Relaxed structures from a DFT study of interstitial F at the metastable form of the coincidence interface of Si-terminated NiSi2(111) with O-terminated α-quartz SiO2(0001)

They can include metastable forms and reference structures, such as a clean host or a free molecule. Learned potentials proposed many of the starting structures, and made any amorphous part.

A periodic cell (FNi37O48Si94), relaxed in r2SCAN with the first 33 atoms held:
180
Lattice="9.52 3.2978 0 -7.616 6.5957 0 -0.1649 -0.3403 27.5244" pbc="T T T"
Si -4.725 6.438 22.574
Si 0.007 7.894 22.567
Si -1.216 3.281 22.749
Si 3.422 4.505 22.912
O 3.299 1.285 23.177
O 0.062 6.481 23.345
O -1.65 4.631 23.546
O 7.673 2.518 23.643
O -0.281 2.346 23.702
O 2.869 5.795 23.733
O -5.008 5.403 23.787
O 3.897 3.492 24.135
Si -0.904 5.771 24.498
Si 3.814 1.872 24.638
Si 0.181 2.374 25.287
Si 2.185 5.782 25.254
Si 0.182 8.958 25.283
Si -5.48 5.61 25.359
Si 5.989 5.664 25.499
Ni -1.783 7.681 25.869
Ni 2.107 1.283 26.104
Ni 4.049 4.513 26.11
Ni 0.314 4.602 26.08
Ni -1.708 1.211 26.214
Ni 2.094 7.889 26.163
Ni -3.618 4.494 26.277
Si 0.221 0.179 26.719
Si 5.904 3.304 26.705
Si 3.986 6.716 26.737
Si 2.149 3.438 26.804
Si -1.619 3.474 26.782
Si -3.626 6.698 26.785
Si 0.19 6.78 26.765
Si -1.522 8.134 0.687
Si 2.328 1.591 0.824
Si 4.232 4.815 0.81
Si 0.453 4.885 0.814
Si -1.473 1.583 0.891
Si -3.339 4.907 0.929
Si 2.317 8.179 0.863
Ni 6.149 3.727 1.603
Ni 4.252 7.034 1.594
Ni 0.397 7.086 1.645
Ni 0.431 0.489 1.666
Ni -1.435 3.781 1.676
Ni 2.344 3.775 1.684
Ni -3.384 7.098 1.679
Si 0.451 2.678 2.404
Si 4.248 2.679 2.399
Si 6.164 5.947 2.355
Si -5.283 5.957 2.358
Si -1.474 5.986 2.404
Si 2.321 5.985 2.354
Si 0.435 9.268 2.384
Si 6.175 3.759 3.92
Si 0.432 7.076 3.944
Si 4.26 7.055 3.914
Si 0.453 0.48 3.966
Si -1.437 3.78 3.966
Si 2.37 3.775 3.964
Si -3.349 7.083 3.963
Ni 0.468 2.683 4.743
Ni 4.288 2.685 4.741
Ni -5.254 5.946 4.696
Ni 2.343 5.987 4.689
Ni 6.177 5.96 4.692
Ni 0.46 9.266 4.737
Ni -1.458 5.97 4.755
Si -1.437 1.574 5.484
Si 2.379 1.559 5.455
Si -3.353 4.856 5.5
Si 0.462 4.887 5.502
Si 4.258 4.889 5.452
Si -1.437 8.167 5.519
Si 2.368 8.165 5.497
Si -5.216 5.953 7.042
Si 2.371 5.995 7.03
Si 6.198 5.96 7.034
Si 0.491 2.678 7.061
Si 4.316 2.674 7.056
Si -1.426 5.976 7.085
Si 0.492 9.247 7.073
Ni 2.414 1.557 7.729
Ni 4.267 4.897 7.738
Ni -1.406 1.553 7.787
Ni -3.325 4.852 7.834
Ni 0.494 4.899 7.822
Ni -1.411 8.155 7.846
Ni 2.406 8.164 7.817
Si 0.532 0.469 8.603
Si -1.398 3.76 8.562
Si 2.399 3.763 8.581
Si 6.177 3.776 8.551
Si 4.295 7.064 8.642
Si -3.294 7.061 8.653
Si 0.496 7.11 8.662
Si 2.527 1.613 10.017
Si -1.338 1.551 10.134
Si 4.28 4.825 10.055
Si -3.287 4.89 10.235
Si 0.509 4.945 10.188
Si 2.468 8.211 10.232
Si -1.419 8.242 10.339
Ni -1.341 3.779 10.797
Ni 2.37 3.814 10.834
Ni 6.222 3.882 10.754
Ni 0.567 0.478 10.851
Ni -3.266 7.018 10.921
Ni 4.352 7.116 10.911
Ni 0.561 7.175 10.916
Si -3.22 2.678 11.632
Si 0.526 2.667 11.687
Si 8.059 2.824 11.741
Si -1.301 6.036 11.719
Si 2.284 5.984 11.688
Si -5.131 5.917 11.987
Ni 2.361 1.529 12.178
Ni 4.235 5.207 12.298
Si -1.356 3.053 13.075
Si 4.13 7.209 13.51
F 4.284 3.825 13.693
Si 3.46 2.381 13.848
Si 8.018 4.099 13.801
Si -0.81 5.146 13.897
O 0.729 4.907 14.446
O 2.812 7.727 14.362
O 4.691 1.547 14.527
O -0.246 0.247 14.685
O 5.201 6.673 14.654
O 6.722 4.336 14.794
O 2.401 2.82 15.023
O -1.609 5.9 15.072
Si 2.107 8.756 15.404
Si 1.359 3.91 15.588
Si 5.941 5.542 15.58
Si -2.545 7.076 15.662
O 0.751 8.097 15.991
O -3.891 6.383 16.187
O 0.155 3.07 16.279
O -2.484 3.071 16.439
O 4.842 4.805 16.493
O 2.171 4.834 16.649
O -6.419 5.811 16.618
O -1.735 7.807 16.852
Si -1.113 3.216 17.281
Si -4.985 6.06 17.31
Si -0.214 8.137 17.292
Si 3.564 4.628 17.462
O 7.42 2.982 18.018
O -0.964 4.667 17.96
O 3.575 3.147 18.101
O -4.53 4.708 18.078
O 2.504 0.707 18.322
O 0.3 6.998 18.311
O -1.107 2.084 18.424
O 3.664 5.741 18.618
Si -0.315 5.691 19.028
Si 3.04 2.006 19.111
Si 7.884 4.041 19.147
Si 4.303 7.09 19.221
O 1.774 2.562 19.947
O 0.911 5.042 19.864
O -1.555 6.138 19.945
O 3.123 7.96 19.86
O -0.406 0.164 19.997
O 4.279 1.576 20.055
O 6.628 4.359 20.128
O -4.102 3.386 20.316
Si 1.145 3.758 20.829
Si 2.34 8.971 20.823
Si -2.442 7.099 20.868
Si 5.923 5.397 21.155
O -0.335 3.458 21.404
O -3.449 6.08 21.646
O 1.3 8.041 21.635
O -6.099 6.48 21.718
O -1.413 7.964 21.782
O 4.65 4.745 21.91
O 2.165 3.992 22.051
O -2.572 2.54 22.313

A periodic cell (Ni37O48Si94), relaxed in r2SCAN with the first 33 atoms held:
179
Lattice="9.52 3.2978 0 -7.616 6.5957 0 -0.1649 -0.3403 27.5244" pbc="T T T"
Si -4.725 6.438 22.574
Si 0.007 7.894 22.567
Si -1.216 3.281 22.749
Si 3.422 4.505 22.912
O 3.299 1.285 23.177
O 0.062 6.481 23.345
O -1.65 4.631 23.546
O 7.673 2.518 23.643
O -0.281 2.346 23.702
O 2.869 5.795 23.733
O -5.008 5.403 23.787
O 3.897 3.492 24.135
Si -0.904 5.771 24.498
Si 3.814 1.872 24.638
Si 0.181 2.374 25.287
Si 2.185 5.782 25.254
Si 0.182 8.958 25.283
Si -5.48 5.61 25.359
Si 5.989 5.664 25.499
Ni -1.783 7.681 25.869
Ni 2.107 1.283 26.104
Ni 4.049 4.513 26.11
Ni 0.314 4.602 26.08
Ni -1.708 1.211 26.214
Ni 2.094 7.889 26.163
Ni -3.618 4.494 26.277
Si 0.221 0.179 26.719
Si 5.904 3.304 26.705
Si 3.986 6.716 26.737
Si 2.149 3.438 26.804
Si -1.619 3.474 26.782
Si -3.626 6.698 26.785
Si 0.19 6.78 26.765
Si -1.534 8.119 0.692
Si 2.316 1.576 0.829
Si 4.218 4.797 0.815
Si 0.438 4.867 0.819
Si -1.493 1.563 0.895
Si -3.357 4.89 0.934
Si 2.299 8.159 0.868
Ni 6.133 3.705 1.615
Ni 4.231 7.013 1.598
Ni 0.413 0.47 1.665
Ni -1.454 3.76 1.682
Ni 2.327 3.754 1.695
Ni -3.399 7.081 1.692
Ni 0.379 7.062 1.658
Si 0.431 2.655 2.412
Si 4.229 2.66 2.418
Si -5.302 5.935 2.365
Si 6.142 5.925 2.365
Si -1.494 5.961 2.421
Si 2.303 5.961 2.37
Si 0.42 9.244 2.395
Si 6.152 3.721 3.936
Si 4.227 7.018 3.924
Si 0.426 0.446 3.971
Si -1.472 3.743 3.976
Si 2.34 3.74 3.979
Si 0.399 7.036 3.963
Si -3.379 7.055 3.98
Ni -5.286 5.91 4.7
Ni 2.311 5.947 4.714
Ni 6.138 5.922 4.705
Ni 0.432 2.645 4.754
Ni 4.259 2.66 4.772
Ni -1.499 5.928 4.782
Ni 0.443 9.224 4.755
Si -1.476 1.534 5.495
Si 2.345 1.521 5.463
Si -3.398 4.81 5.528
Si 0.427 4.844 5.523
Si 4.223 4.859 5.498
Si -1.465 8.13 5.534
Si 2.346 8.12 5.531
Si -5.265 5.906 7.05
Si 0.438 2.627 7.074
Si 4.271 2.64 7.088
Si -1.484 5.921 7.112
Si 2.32 5.943 7.061
Si 6.142 5.911 7.05
Si 0.459 9.192 7.095
Ni 2.362 1.51 7.735
Ni -1.469 1.505 7.801
Ni 0.435 4.84 7.85
Ni 4.217 4.869 7.807
Ni -3.398 4.793 7.873
Ni -1.446 8.108 7.859
Ni 2.38 8.105 7.872
Si 0.47 0.428 8.596
Si -1.467 3.704 8.581
Si 2.347 3.699 8.61
Si 6.125 3.72 8.596
Si -3.349 7.016 8.638
Si 0.452 7.049 8.684
Si 4.25 7.009 8.786
Si 2.445 1.518 10.04
Si -1.438 1.475 10.146
Si 4.214 4.785 10.123
Si 0.441 4.842 10.21
Si -3.378 4.789 10.274
Si 2.421 8.123 10.291
Si -1.459 8.163 10.338
Ni 0.48 0.417 10.834
Ni -1.445 3.685 10.814
Ni 6.138 3.795 10.816
Ni 2.305 3.706 10.866
Ni -3.329 6.96 10.886
Ni 0.522 7.068 10.941
Ni 4.295 7.045 11.211
Si 0.432 2.596 11.663
Si 8.005 2.742 11.743
Si 2.244 5.863 11.728
Si -1.382 5.955 11.671
Si 6.204 5.85 11.762
Si -5.219 5.941 11.805
Ni 2.321 1.529 12.218
Ni 4.101 4.806 12.412
Si -1.403 3.018 13.117
Si 3.62 2.864 13.569
Si 4.045 6.635 13.653
Si 8.069 4.015 13.792
Si -0.924 5.195 13.873
O 4.694 1.886 14.39
O 2.918 7.598 14.37
O 0.59 5.027 14.496
O -0.137 0.142 14.58
O 2.394 3.027 14.691
O 5.272 6.557 14.748
O 6.815 4.197 14.849
O -1.769 6.102 14.892
Si 2.203 8.679 15.362
Si 1.385 3.993 15.49
Si -2.594 7.355 15.504
Si 6.055 5.418 15.63
O 0.838 8.072 15.975
O -3.917 6.678 16.127
O 0.296 3.063 16.269
O -2.356 2.98 16.432
O 4.96 4.68 16.545
O 2.279 4.874 16.524
O -6.336 5.79 16.563
O -1.695 7.991 16.689
Si -0.186 8.197 17.226
Si -0.987 3.192 17.265
Si -4.936 6.175 17.26
Si 3.612 4.664 17.434
O -0.904 4.67 17.897
O 7.502 3.035 17.969
O -4.431 4.852 18.069
O 3.534 3.232 18.163
O 2.448 0.788 18.296
O 0.227 7.04 18.273
O -0.983 2.1 18.446
O 3.705 5.878 18.479
Si -0.33 5.711 18.992
Si 3.012 2.046 19.127
Si 7.914 4.076 19.137
Si 4.344 7.194 19.158
O 0.9 5.079 19.846
O 3.131 8.026 19.797
O -1.592 6.121 19.899
O 4.262 1.573 20.039
O 1.75 2.581 19.976
O -0.446 0.176 20.059
O 6.615 4.422 20.057
O -4.124 3.424 20.292
Si 1.132 3.8 20.828
Si -2.448 7.095 20.845
Si 2.339 8.972 20.824
Si 5.91 5.429 21.123
O -0.342 3.499 21.408
O -3.448 6.085 21.644
O 1.319 8.02 21.644
O -6.098 6.474 21.721
O -1.397 7.951 21.747
O 4.648 4.761 21.896
O 2.159 4.021 22.047
O -2.57 2.549 22.28

A periodic cell (FNi37O48Si94), relaxed in r2SCAN with the first 33 atoms held:
180
Lattice="9.52 3.2978 0 -7.616 6.5957 0 -0.1649 -0.3403 27.5244" pbc="T T T"
Si -4.725 6.438 22.574
Si 0.007 7.894 22.567
Si -1.216 3.281 22.749
Si 3.422 4.505 22.912
O 3.299 1.285 23.177
O 0.062 6.481 23.345
O -1.65 4.631 23.546
O 7.673 2.518 23.643
O -0.281 2.346 23.702
O 2.869 5.795 23.733
O -5.008 5.403 23.787
O 3.897 3.492 24.135
Si -0.904 5.771 24.498
Si 3.814 1.872 24.638
Si 0.181 2.374 25.287
Si 2.185 5.782 25.254
Si 0.182 8.958 25.283
Si -5.48 5.61 25.359
Si 5.989 5.664 25.499
Ni -1.783 7.681 25.869
Ni 2.107 1.283 26.104
Ni 4.049 4.513 26.11
Ni 0.314 4.602 26.08
Ni -1.708 1.211 26.214
Ni 2.094 7.889 26.163
Ni -3.618 4.494 26.277
Si 0.221 0.179 26.719
Si 5.904 3.304 26.705
Si 3.986 6.716 26.737
Si 2.149 3.438 26.804
Si -1.619 3.474 26.782
Si -3.626 6.698 26.785
Si 0.19 6.78 26.765
Si -1.543 8.134 0.686
Si 2.301 1.596 0.825
Si 4.205 4.82 0.812
Si 0.427 4.889 0.814
Si -1.511 1.588 0.89
Si -3.367 4.91 0.93
Si 2.29 8.184 0.862
Ni 6.113 3.725 1.605
Ni 4.221 7.043 1.595
Ni 0.369 7.09 1.641
Ni 0.393 0.496 1.652
Ni -1.464 3.785 1.681
Ni 2.312 3.779 1.688
Ni -3.416 7.102 1.676
Si 6.128 5.948 2.346
Si 2.289 5.989 2.35
Si 0.419 2.678 2.405
Si 4.209 2.68 2.402
Si -5.322 5.97 2.35
Si -1.506 5.995 2.398
Si 0.401 9.272 2.38
Si 6.118 3.757 3.92
Si 0.382 7.082 3.941
Si 4.208 7.071 3.917
Si 0.395 0.491 3.956
Si -1.488 3.784 3.968
Si 2.317 3.78 3.968
Si -3.406 7.095 3.961
Ni 0.418 2.682 4.748
Ni 4.223 2.687 4.749
Ni -5.319 5.977 4.685
Ni -1.515 5.986 4.744
Ni 2.294 5.996 4.685
Ni 6.115 5.957 4.677
Ni 0.404 9.271 4.729
Si -1.5 1.581 5.468
Si 2.321 1.573 5.498
Si -3.422 4.866 5.457
Si 0.403 4.895 5.476
Si 4.196 4.889 5.455
Si -1.5 8.183 5.523
Si 2.313 8.178 5.487
Si -5.306 5.992 7.037
Si 2.293 5.998 7.028
Si 6.104 5.966 7.015
Si 0.422 2.69 7.067
Si 4.225 2.68 7.077
Si -1.524 6.005 7.07
Si 0.414 9.268 7.066
Ni 4.178 4.891 7.744
Ni -1.495 1.585 7.766
Ni 2.336 1.583 7.808
Ni -3.437 4.863 7.754
Ni 0.396 4.917 7.774
Ni 2.334 8.176 7.801
Ni -1.494 8.191 7.854
Si -1.513 3.8 8.509
Si 0.432 0.497 8.564
Si 2.285 3.778 8.596
Si 6.099 3.809 8.558
Si -3.392 7.058 8.63
Si 0.408 7.113 8.611
Si 4.215 7.054 8.628
Si -1.449 1.625 10.115
Si -3.425 4.826 10.144
Si 4.149 4.809 10.087
Si 0.369 4.981 10.14
Si 2.372 8.207 10.199
Si 2.44 1.612 10.309
Si -1.542 8.261 10.375
Ni -1.493 3.839 10.733
Ni 0.479 0.511 10.794
Ni 2.154 3.868 10.842
Ni 6.152 3.939 10.78
Ni -3.339 6.923 10.879
Ni 4.232 7.033 10.906
Ni 0.46 7.199 10.857
Ni 4.186 2.686 11.395
Si 0.356 2.649 11.65
Si 8.036 2.858 11.576
Si -5.285 5.979 11.612
Si 2.231 6.02 11.618
Si -1.37 6.022 11.675
Si -3.34 2.696 11.755
Ni 4.094 4.94 12.416
Si -1.44 3.218 13.046
Si 3.702 2.908 13.533
Si 7.829 3.171 13.87
Si -0.869 5.318 13.884
Si 4.025 6.256 14.058
F -0.356 8.283 14.152
O 2.245 2.999 14.317
O 9.312 3.161 14.539
O 2.994 7.426 14.471
O 4.569 1.973 14.583
O 0.601 5.104 14.609
O 6.869 4.163 14.738
O -1.821 6.151 14.874
O 5.303 6.4 15.042
Si 1.501 3.971 15.377
Si 2.408 8.61 15.426
Si -2.417 7.467 15.599
Si 6.265 5.279 15.747
O 2.676 4.75 16.22
O -5.93 6.004 16.233
O -2.074 2.855 16.398
O 0.56 3.082 16.364
O 1.325 7.981 16.43
O -3.516 6.842 16.585
O -1.333 8.155 16.569
O 5.29 4.53 16.796
Si -0.776 3.212 17.29
Si -4.781 6.228 17.324
Si 3.788 4.573 17.412
Si 0.046 8.259 17.375
O -0.783 4.738 17.828
O 7.699 3.152 17.998
O -4.462 4.823 18.076
O 3.513 3.178 18.157
O 2.353 0.742 18.391
O 3.69 5.848 18.395
O 0.159 7.146 18.526
O -0.825 2.21 18.552
Si -0.325 5.706 19.047
Si 4.268 7.172 19.133
Si 3.01 2.004 19.154
Si 8.001 4.191 19.197
O 3.028 8.021 19.714
O 0.92 5.054 19.862
O -1.627 5.971 19.949
O 4.3 1.507 19.996
O 1.798 2.569 20.041
O 6.635 4.533 20.015
O -0.457 0.244 20.194
O -4.251 3.433 20.323
Si -2.433 7.038 20.845
Si 2.329 8.96 20.824
Si 1.138 3.785 20.854
Si 5.884 5.462 21.123
O -0.342 3.478 21.407
O -3.436 6.07 21.675
O -6.064 6.429 21.685
O -1.373 7.927 21.705
O 1.334 8.002 21.66
O 4.651 4.729 21.888
O 2.14 4.024 22.084
O -2.592 2.586 22.274

A periodic cell (FNi37O48Si94), relaxed in r2SCAN with the first 33 atoms held:
180
Lattice="9.52 3.2978 0 -7.616 6.5957 0 -0.1649 -0.3403 27.5244" pbc="T T T"
Si -4.725 6.438 22.574
Si 0.007 7.894 22.567
Si -1.216 3.281 22.749
Si 3.422 4.505 22.912
O 3.299 1.285 23.177
O 0.062 6.481 23.345
O -1.65 4.631 23.546
O 7.673 2.518 23.643
O -0.281 2.346 23.702
O 2.869 5.795 23.733
O -5.008 5.403 23.787
O 3.897 3.492 24.135
Si -0.904 5.771 24.498
Si 3.814 1.872 24.638
Si 0.181 2.374 25.287
Si 2.185 5.782 25.254
Si 0.182 8.958 25.283
Si -5.48 5.61 25.359
Si 5.989 5.664 25.499
Ni -1.783 7.681 25.869
Ni 2.107 1.283 26.104
Ni 4.049 4.513 26.11
Ni 0.314 4.602 26.08
Ni -1.708 1.211 26.214
Ni 2.094 7.889 26.163
Ni -3.618 4.494 26.277
Si 0.221 0.179 26.719
Si 5.904 3.304 26.705
Si 3.986 6.716 26.737
Si 2.149 3.438 26.804
Si -1.619 3.474 26.782
Si -3.626 6.698 26.785
Si 0.19 6.78 26.765
Si -1.536 8.118 0.692
Si 2.313 1.573 0.829
Si 4.216 4.802 0.817
Si 0.44 4.866 0.819
Si -1.493 1.563 0.897
Si -3.353 4.884 0.934
Si 2.301 8.165 0.868
Ni 6.126 3.704 1.612
Ni 4.233 7.02 1.606
Ni 0.38 7.066 1.648
Ni 0.411 0.47 1.677
Ni -1.447 3.759 1.692
Ni 2.327 3.753 1.697
Ni -3.401 7.074 1.686
Si 0.436 2.652 2.427
Si 4.226 2.651 2.415
Si -5.303 5.941 2.375
Si 6.144 5.923 2.363
Si -1.491 5.966 2.416
Si 2.302 5.964 2.364
Si 0.415 9.245 2.394
Si 6.139 3.716 3.934
Si 4.232 7.029 3.931
Si 0.422 0.449 3.984
Si -1.46 3.742 3.986
Si 2.342 3.736 3.983
Si -3.38 7.047 3.977
Si 0.403 7.041 3.953
Ni -5.287 5.927 4.725
Ni 6.143 5.916 4.696
Ni 2.314 5.953 4.7
Ni 0.424 9.226 4.75
Ni 0.446 2.644 4.782
Ni 4.25 2.635 4.765
Ni -1.486 5.938 4.774
Si -1.47 1.533 5.498
Si 2.35 1.526 5.53
Si -3.387 4.815 5.498
Si 4.222 4.843 5.468
Si 0.431 4.852 5.523
Si 2.335 8.13 5.512
Si -1.473 8.131 5.553
Si 2.327 5.936 7.046
Si 6.149 5.9 7.037
Si 0.46 2.626 7.109
Si 4.261 2.606 7.099
Si -5.264 5.929 7.078
Si -1.482 5.94 7.11
Si 0.45 9.197 7.095
Ni 4.221 4.82 7.747
Ni -1.45 1.505 7.798
Ni -3.386 4.79 7.813
Ni 0.44 4.855 7.842
Ni 2.369 8.111 7.831
Ni 2.371 1.521 7.851
Ni -1.46 8.117 7.892
Si 0.484 0.418 8.629
Si -1.461 3.711 8.554
Si 2.339 3.718 8.639
Si 6.135 3.738 8.592
Si 4.246 6.984 8.624
Si -3.357 6.998 8.674
Si 0.45 7.066 8.683
Si -1.399 1.487 10.144
Si 4.194 4.756 10.089
Si -3.387 4.786 10.197
Si 0.412 4.919 10.208
Si 2.4 8.152 10.241
Si 2.477 1.548 10.367
Si -1.532 8.196 10.444
Ni -1.45 3.717 10.785
Ni 6.163 3.849 10.82
Ni 0.525 0.422 10.874
Ni 2.238 3.827 10.902
Ni -3.331 6.878 10.93
Ni 4.254 6.979 10.885
Ni 0.482 7.156 10.945
Si 0.456 2.606 11.604
Ni 4.204 2.659 11.589
Si 6.236 5.933 11.668
Si -1.367 5.962 11.7
Si 2.237 5.964 11.725
Si 8.032 2.785 11.773
Si -5.209 5.838 11.817
Ni 4.188 5.061 12.349
Si -1.315 3.047 13.078
Si 4.091 7.22 13.477
Si 3.399 2.303 13.646
F 2.328 1.082 13.734
Si 7.942 4.087 13.792
Si -0.875 5.202 13.878
O 2.802 7.777 14.343
O 4.66 1.736 14.536
O 0.65 5.141 14.474
O 2.584 3.361 14.611
O 5.177 6.69 14.618
O -0.342 0.263 14.717
O 6.599 4.316 14.727
O -1.758 5.977 14.969
Si 2.084 8.782 15.402
Si 1.441 4.106 15.462
Si 5.957 5.58 15.546
Si -2.602 7.191 15.616
O 0.757 8.08 16.002
O 0.325 3.119 16.154
O -3.935 6.497 16.173
O -2.347 3.069 16.283
O 2.227 4.934 16.615
O 4.904 4.912 16.559
O -6.437 5.849 16.607
O -1.74 7.848 16.813
Si -0.977 3.204 17.148
Si -5.005 6.111 17.297
Si -0.224 8.15 17.286
Si 3.588 4.694 17.47
O -0.88 4.639 17.88
O 7.423 2.99 18.022
O 3.567 3.194 18.075
O -4.538 4.751 18.057
O 2.478 0.749 18.32
O -1.003 2.051 18.276
O 0.264 7.011 18.315
O 3.652 5.784 18.651
Si -0.328 5.676 18.994
Si 3.048 2.043 19.093
Si 7.895 4.1 19.099
Si 4.273 7.16 19.219
O 3.075 8.055 19.791
O 1.794 2.597 19.945
O 0.89 5.06 19.869
O -1.607 6.089 19.882
O -0.458 0.237 20.049
O 4.298 1.587 20.015
O 6.619 4.518 20.021
O -4.179 3.476 20.37
Si 1.143 3.777 20.829
Si -2.442 7.087 20.827
Si 2.314 9.02 20.82
Si 5.899 5.459 21.135
O -0.333 3.456 21.404
O -3.455 6.095 21.631
O 1.306 8.058 21.64
O -6.103 6.491 21.721
O -1.391 7.934 21.736
O 4.653 4.747 21.898
O 2.158 4.005 22.057
O -2.578 2.555 22.296

A periodic cell (FNi37O48Si94), relaxed in r2SCAN with the first 33 atoms held:
180
Lattice="9.52 3.2978 0 -7.616 6.5957 0 -0.1649 -0.3403 27.5244" pbc="T T T"
Si -4.725 6.438 22.574
Si 0.007 7.894 22.567
Si -1.216 3.281 22.749
Si 3.422 4.505 22.912
O 3.299 1.285 23.177
O 0.062 6.481 23.345
O -1.65 4.631 23.546
O 7.673 2.518 23.643
O -0.281 2.346 23.702
O 2.869 5.795 23.733
O -5.008 5.403 23.787
O 3.897 3.492 24.135
Si -0.904 5.771 24.498
Si 3.814 1.872 24.638
Si 0.181 2.374 25.287
Si 2.185 5.782 25.254
Si 0.182 8.958 25.283
Si -5.48 5.61 25.359
Si 5.989 5.664 25.499
Ni -1.783 7.681 25.869
Ni 2.107 1.283 26.104
Ni 4.049 4.513 26.11
Ni 0.314 4.602 26.08
Ni -1.708 1.211 26.214
Ni 2.094 7.889 26.163
Ni -3.618 4.494 26.277
Si 0.221 0.179 26.719
Si 5.904 3.304 26.705
Si 3.986 6.716 26.737
Si 2.149 3.438 26.804
Si -1.619 3.474 26.782
Si -3.626 6.698 26.785
Si 0.19 6.78 26.765
Si -1.543 8.129 0.69
Si 2.304 1.589 0.826
Si 4.206 4.816 0.815
Si 0.431 4.882 0.817
Si -1.504 1.579 0.894
Si -3.366 4.903 0.932
Si 2.292 8.18 0.864
Ni 6.115 3.718 1.606
Ni 4.22 7.037 1.607
Ni 0.371 7.082 1.646
Ni 0.401 0.489 1.667
Ni -1.461 3.777 1.683
Ni 2.316 3.772 1.694
Ni -3.413 7.094 1.684
Si 6.131 5.941 2.349
Si 0.423 2.672 2.414
Si 4.212 2.673 2.408
Si -5.316 5.962 2.367
Si -1.505 5.986 2.406
Si 2.289 5.982 2.361
Si 0.405 9.264 2.382
Si 6.12 3.746 3.924
Si 0.386 7.071 3.948
Si 4.207 7.059 3.93
Si 0.405 0.48 3.971
Si -1.485 3.774 3.973
Si 2.319 3.767 3.977
Si -3.403 7.082 3.972
Ni 6.12 5.947 4.678
Ni -5.309 5.961 4.72
Ni 2.291 5.979 4.703
Ni 0.408 9.26 4.728
Ni 0.418 2.677 4.76
Ni 4.227 2.675 4.759
Ni -1.511 5.973 4.754
Si -1.496 1.568 5.478
Si 2.323 1.566 5.506
Si -3.409 4.846 5.477
Si 0.401 4.883 5.508
Si 4.202 4.881 5.462
Si -1.493 8.171 5.526
Si 2.311 8.163 5.496
Si 6.112 5.946 7.023
Si 0.421 2.675 7.084
Si 4.226 2.664 7.092
Si -5.296 5.97 7.072
Si -1.519 5.988 7.085
Si 2.292 5.978 7.051
Si 0.422 9.249 7.07
Ni 4.19 4.876 7.749
Ni -1.492 1.56 7.77
Ni 2.33 1.573 7.817
Ni -3.413 4.829 7.785
Ni 0.389 4.9 7.817
Ni -1.486 8.176 7.85
Ni 2.33 8.155 7.806
Si 0.436 0.47 8.581
Si -1.503 3.757 8.558
Si 2.301 3.772 8.603
Si 6.105 3.787 8.584
Si -3.389 7.046 8.6
Si 4.214 7.045 8.628
Si 0.41 7.112 8.652
Si -1.442 1.561 10.119
Si 4.165 4.827 10.101
Si -3.404 4.82 10.203
Si 0.352 4.973 10.184
Si 2.353 8.213 10.233
Si 2.445 1.604 10.342
Si -1.537 8.267 10.393
Ni 0.481 0.501 10.812
Ni -1.494 3.751 10.803
Ni 2.174 3.893 10.843
Ni 6.156 3.93 10.812
Ni -3.319 6.938 10.819
Ni 4.218 7.054 10.891
Ni 0.442 7.209 10.913
Ni 4.18 2.699 11.392
Si 0.415 2.657 11.608
Si 2.227 6.039 11.628
Si 8.025 2.835 11.708
Si -5.256 5.995 11.654
Si -1.394 6.002 11.691
Si 6.131 6.008 11.746
Ni 4.066 4.973 12.457
Si -1.398 3.058 13.102
F -5.1 6.046 13.268
Si 3.714 2.915 13.528
Si 8.076 4.034 13.767
Si -0.89 5.219 13.887
Si 3.909 6.314 14.099
O 2.289 2.953 14.375
O -0.141 0.097 14.534
O 4.64 1.928 14.476
O 2.861 7.478 14.503
O 0.603 5.041 14.572
O 6.833 4.156 14.857
O -1.746 6.15 14.889
O 5.196 6.436 15.079
Si 1.488 3.934 15.386
Si 2.176 8.676 15.387
Si -2.596 7.358 15.543
Si 6.184 5.33 15.78
O 0.809 8.088 16.006
O -3.903 6.662 16.169
O 0.509 3.046 16.341
O 2.613 4.755 16.254
O -2.148 2.937 16.382
O -6.358 5.826 16.566
O -1.71 7.999 16.738
O 5.237 4.568 16.837
Si -0.824 3.174 17.278
Si -4.949 6.154 17.271
Si -0.197 8.211 17.263
Si 3.734 4.591 17.438
O -0.807 4.665 17.883
O 7.528 3.054 17.985
O -4.464 4.804 18.044
O 3.488 3.189 18.167
O 2.437 0.74 18.34
O 0.23 7.062 18.314
O 3.635 5.857 18.425
O -0.898 2.096 18.468
Si -0.307 5.713 19.01
Si 4.296 7.157 19.131
Si 2.996 2.009 19.152
Si 7.943 4.092 19.153
O 3.093 8.004 19.77
O 0.918 5.083 19.871
O -1.601 6.088 19.889
O 4.266 1.557 20.045
O 1.744 2.564 19.999
O 6.633 4.45 20.048
O -0.448 0.174 20.094
O -4.177 3.396 20.27
Si 1.133 3.793 20.841
Si -2.442 7.074 20.844
Si 2.339 8.952 20.825
Si 5.902 5.432 21.12
O -0.345 3.496 21.406
O -3.44 6.075 21.653
O -6.082 6.454 21.7
O -1.385 7.941 21.726
O 1.328 8.005 21.656
O 4.65 4.746 21.893
O 2.158 4.011 22.059
O -2.581 2.571 22.271
